Relaxed surfaces of MgVO2 (Fd-3m)

Miller indices refer to the conventional cell with roughly a = 8.5 Å. A slab's termination, or an adsorbate's site, needn't be the most stable one. Unless it was free, the lattice is the bulk crystal's, which may come from another functional.

A (100) slab (16 Mg, 32 O and 16 V atoms), relaxed in r2SCAN:
64
Lattice="6.0022 0 0 0 6.0022 0 0 0 29.4997" pbc="T T F"
O 2.947 0 7.338
V 4.524 1.513 7.332
O 0.065 3.011 7.279
O 2.933 2.988 7.279
V 4.477 4.486 7.333
O 0.052 5.999 7.338
Mg 1.506 1.49 7.353
Mg 1.493 4.509 7.353
Mg 2.997 0.008 9.424
O 1.514 1.452 9.428
O 4.486 1.452 9.443
V 0.003 2.958 9.434
V 2.997 3.042 9.434
O 1.486 4.548 9.429
O 4.516 4.548 9.443
Mg 0.002 5.992 9.424
O 3.056 0.012 11.526
O 5.946 5.989 11.526
V 1.455 1.497 11.567
Mg 4.49 1.501 11.56
O 3.051 2.988 11.593
O 5.951 3.014 11.593
V 1.544 4.505 11.567
Mg 4.512 4.501 11.56
V 6.001 0.044 13.686
O 1.514 1.55 13.72
O 4.488 1.551 13.657
Mg 3.001 2.99 13.688
Mg 6.002 3.012 13.688
O 1.487 4.452 13.72
O 4.515 4.452 13.657
V 3.001 5.959 13.686
O 2.951 0.014 15.842
Mg 1.511 1.501 15.812
V 4.545 1.5 15.813
O 0.05 3.015 15.78
O 2.951 2.988 15.78
Mg 1.49 4.502 15.812
V 4.458 4.503 15.813
O 0.05 5.989 15.842
Mg 3.001 0.012 17.94
O 1.514 1.45 17.907
V 3.005 3.046 17.933
V 5.999 2.957 17.933
O 1.488 4.553 17.907
Mg 0.001 5.992 17.94
O 4.489 1.446 17.973
O 4.515 4.558 17.973
O 3.05 0.016 20.057
V 1.459 1.505 20.066
Mg 4.493 1.504 20.076
O 3.049 2.988 20.071
O 5.956 3.016 20.071
V 1.544 4.498 20.066
Mg 4.512 4.499 20.076
O 5.956 5.988 20.057
Mg 3.012 2.995 22.146
Mg 5.995 3.009 22.146
V 0.016 0.025 22.167
O 1.514 1.569 22.221
O 4.502 1.555 22.162
O 1.491 4.436 22.22
O 4.505 4.45 22.161
V 2.989 5.98 22.167
